Relaxed structures from a DFT study of an O vacancy near the interface of Hf0.5Zr0.5O2/SiO2 on Si(001)

They can include metastable forms and reference structures, such as a clean host or a free molecule. Learned potentials proposed many of the starting structures, and made any amorphous part.

A reaction's end (H5Hf17O129Si122Zr16, charge +1), relaxed in HSE06:
289
Lattice="10.8885 0 0 0 10.8885 0 1.0861 -0.355 38.0228" pbc="T T T"
O 2.862 2.719 0.154
O 8.331 8.106 0.217
Si 4.038 3.844 0.3
Si 9.47 9.263 0.282
Si 1.603 1.723 0.431
Si 2.016 7.056 0.395
Si 4.113 9.39 0.444
Si 7.213 6.969 0.515
Si 7.516 1.798 0.596
Si 9.184 3.572 0.634
Si 2.837 0.052 1.638
Si 0.253 8.149 1.563
Si 8.492 0.015 1.73
Si 5.679 2.781 1.676
Si 3.038 5.46 1.73
Si 8.318 5.385 1.82
Si 5.644 8.193 1.76
Si 0.113 2.76 1.865
Si 4.28 1.38 2.998
Si 9.796 6.795 3.015
Si 1.539 9.533 3.02
Si 1.571 4.158 3.083
Si 4.353 6.8 3.143
Si 7.044 9.572 3.064
Si 9.794 1.293 3.207
Si 6.934 4.105 3.178
Si 5.642 0.029 4.399
Si 2.939 2.744 4.393
Si 2.926 8.19 4.4
Si 8.416 8.169 4.385
Si 8.362 2.708 4.453
Si 0.227 5.491 4.455
Si 0.267 10.84 4.512
Si 5.656 5.47 4.554
Si 1.618 1.378 5.804
Si 6.994 1.366 5.797
Si 4.261 4.085 5.82
Si 9.746 4.095 5.789
Si 1.581 6.848 5.797
Si 7.071 6.842 5.821
Si 4.298 9.546 5.778
Si 9.746 9.501 5.812
Si 8.375 0.002 7.13
Si 0.229 2.736 7.148
Si 2.967 0.025 7.173
Si 5.65 2.735 7.153
Si 2.923 5.478 7.151
Si 8.408 5.457 7.178
Si 0.219 8.165 7.177
Si 5.677 8.198 7.153
Si 4.329 1.387 8.541
Si 9.73 1.369 8.489
Si 1.577 4.122 8.511
Si 7.014 4.09 8.51
Si 4.309 6.816 8.506
Si 1.584 9.537 8.511
Si 7.042 9.554 8.524
Si 9.759 6.816 8.554
Si 11.073 -0.01 9.841
Si 5.71 0.036 9.887
Si 8.363 2.717 9.864
Si 2.974 2.795 9.858
Si 5.665 5.454 9.874
Si 11.113 5.453 9.902
Si 2.967 8.191 9.867
Si 8.384 8.186 9.898
Si 1.576 1.39 11.09
Si 9.698 4.093 11.211
Si 1.604 6.833 11.23
Si 7.004 6.82 11.239
Si 4.368 9.545 11.211
Si 7.044 1.376 11.305
Si 4.342 4.116 11.295
Si 9.724 9.555 11.283
Si 2.985 0.098 12.415
Si 11.077 2.669 12.45
Si 2.988 5.532 12.618
Si 8.351 5.462 12.596
Si 5.695 8.19 12.64
Si 11.13 8.19 12.587
Si 8.351 -0.014 12.713
Si 5.706 2.746 12.689
Si 1.552 4.057 13.721
Si 1.687 9.621 13.762
Si 4.298 1.324 13.944
Si 9.747 6.829 13.93
Si 9.802 1.351 13.959
Si 7.04 4.133 14.085
Si 4.276 6.931 14.067
Si 7.015 9.499 14.15
Si 2.643 2.531 15.075
Si 10.968 5.214 15.074
Si 0.583 0.206 15.174
Si 8.782 3.004 15.25
Si 3.302 8.788 15.229
Si 5.114 10.41 15.245
Si 5.87 5.794 15.352
Si 8.253 7.871 15.442
O 1.586 1.413 15.627
O 9.898 4.123 15.753
O 7.084 6.793 15.789
H 0.868 5.851 16.156
O 3.063 3.344 16.429
H 5.397 -0.053 16.647
O 8.309 2.253 16.632
O 11.23 10.278 16.584
O 2.52 8.676 16.707
O 5.137 5.47 16.778
O 8.943 8.141 16.927
Si 1.318 9.394 17.541
O 6.54 3.641 17.9
Si 2.642 3.404 17.975
O 10.062 5.98 18.032
Si 7.892 2.791 18.086
O 1.121 4.055 18.149
Si 5.359 4.716 18.178
Si 9.798 7.586 18.18
O 11.25 8.286 18.242
O 2.646 1.94 18.621
Si 10.536 4.557 18.603
O 9.245 3.57 18.689
O 3.872 4.221 18.663
O 1.991 10.285 18.716
O 7.435 1.61 19.057
O 5.974 5.6 19.377
Si 2.06 0.774 19.555
O 9 7.817 19.6
O 11.44 1.25 19.946
O 6.595 10.127 19.978
Si 7.494 0.567 20.275
O 10.825 4.867 20.256
O 9.087 0.234 20.403
H 0.792 5.265 20.468
O 2.926 0.613 20.903
Si 6.536 5.19 20.887
Si 10.312 1.037 21.053
Si 9.159 8.031 21.2
Hf 5.952 8.826 21.302
O 5.332 4.203 21.516
O 6.317 6.728 21.535
O 10.366 8.93 21.61
O 7.087 1.204 21.692
O 3.215 5.761 21.721
O 9.915 2.483 21.77
O 4.115 8.259 21.95
Zr 9.59 4.455 21.984
O 9.253 6.576 21.989
O 7.833 8.626 22.02
O 2.88 3.178 22.221
Si 3.933 4.395 22.248
O 1.525 7.674 22.21
O 10.866 0.313 22.393
Si 3.001 7.195 22.435
O 5.39 10.278 22.62
Hf 3.138 1.057 22.808
O 11.234 4.774 23.086
Zr 11.547 9.24 23.164
Zr 7.522 6.672 23.329
O 2.537 9.989 23.296
Hf 6.572 0.852 23.575
O 4.888 1.939 23.617
O 1.538 1.836 23.694
O 3.848 4.628 23.902
O 8.845 4.846 23.887
O 6.473 5.046 23.926
Hf 10.414 1.528 24.041
O 8.408 1.999 24.03
O 3.324 7.224 24.1
O 5.854 7.627 24.116
Hf 1.845 3.833 24.188
Zr 4.409 9.214 24.166
O 11.428 7.84 24.716
Zr 10.401 6.034 24.786
O 8.698 7.415 24.812
O 10.643 10.626 24.817
O 6.211 10.174 24.951
O 3.677 0.33 25.1
Zr 7.465 3.604 25.109
Hf 5.026 5.941 25.072
O 10.998 3.105 25.286
O 1.378 5.5 25.42
O 6.569 1.702 25.563
Zr 4.52 2.189 25.768
O 2.686 3.012 25.894
O 5.557 4.017 26.003
Hf 2.129 7.326 26.069
O 3.678 8.777 26.077
O 6.68 6.271 26.408
O 3.725 6.049 26.573
O 9.781 5.985 26.64
O 8.607 9.748 26.574
Hf 8.287 7.574 26.844
Zr 6.805 10.625 26.831
O 1.451 0.784 26.919
O 1.255 9.122 26.937
Hf 10.511 10.434 26.875
O 7.982 3.755 26.974
Zr 3.003 10.468 26.98
O 9.926 1.475 27.089
Hf 0.921 2.722 27.21
O 4.699 0.882 27.381
O 6.523 8.791 27.631
Zr 6.491 4.927 27.988
O 1.863 6.86 28.098
O 9.954 7.911 28.088
O 7.267 1.145 28.228
O 10.386 3.921 28.253
O 2.257 3.747 28.366
Hf 8.875 2.498 28.471
O 4.91 3.664 28.542
Zr 3.341 5.471 28.572
O 8.028 6.177 28.606
Hf 9.958 5.859 28.836
O 5.194 6.399 28.92
O 10.598 10.327 28.941
O 2.758 9.701 28.95
Zr 11.699 8.508 29.063
Zr 5.604 1.884 29.285
O 0.901 1.867 29.428
O 7.307 3.465 29.481
Hf 5.772 8.332 29.478
O 5.399 10.46 29.691
O 3.731 1.495 29.953
O 11.06 6.934 30.191
O 9.251 1.861 30.342
Hf 2.346 2.955 30.281
O 2.86 5.087 30.436
O 7.378 8.21 30.467
Hf 3.605 10.357 30.596
Zr 10.884 0.483 30.678
O 9.561 4.655 30.815
O 4.416 8.48 30.974
O 0.89 9.354 30.969
O 5.849 2.498 31.328
Zr 7.924 3.249 31.506
O 1.965 0.851 31.674
O 1.058 3.669 31.741
Si 10.588 4.493 32.044
Si 7.723 8.411 32.032
O 3.515 3.381 32.125
O 7.08 4.942 32.174
Hf 11.171 7.861 32.248
O 2.41 7.206 32.343
O 9.183 7.852 32.276
O 9.886 0.12 32.379
O 7.483 9.959 32.401
Si 4.831 2.597 32.602
Zr 2.523 5.177 32.572
O 7.813 1.709 32.715
O 11.242 5.809 32.693
O 3.214 9.841 32.764
O 6.52 7.602 32.855
Si 8.413 0.252 33.03
O 4.26 1.115 32.961
O 4.748 5.963 33.049
Si 2.751 0.475 33.074
Hf 4.067 7.956 33.055
O 9.774 3.599 33.158
Si 6.395 5.953 33.201
O 5.428 3.31 33.936
O 11.189 8.716 34.026
O 1.93 0.783 34.39
O 2.446 5.235 34.514
O 8.257 0.074 34.645
O 7.204 5.846 34.606
Si 9.995 3.438 34.825
O 3.422 7.641 34.901
O 11.519 2.879 35.162
O 8.801 2.505 35.333
O 9.27 7.463 35.339
O 3.489 2.532 35.412
O 9.642 4.91 35.375
Si 1.963 1.945 35.538
Si 5.114 2.793 35.473
Si 2.455 6.486 35.547
Si 10.757 8.147 35.468
O 6.208 1.577 35.604
Si 8.498 6.061 35.581
Si 7.818 1.252 35.663
O 11.836 6.999 35.821
O 5.439 3.796 36.713
O 10.811 9.226 36.704
O 1.883 1.256 36.997
O 2.887 5.921 37.002
O 7.882 5.999 37.077
O 8.162 0.812 37.163
H 10.736 3.63 37.317
H 5.845 9.608 37.255
O 4.115 7.906 37.989
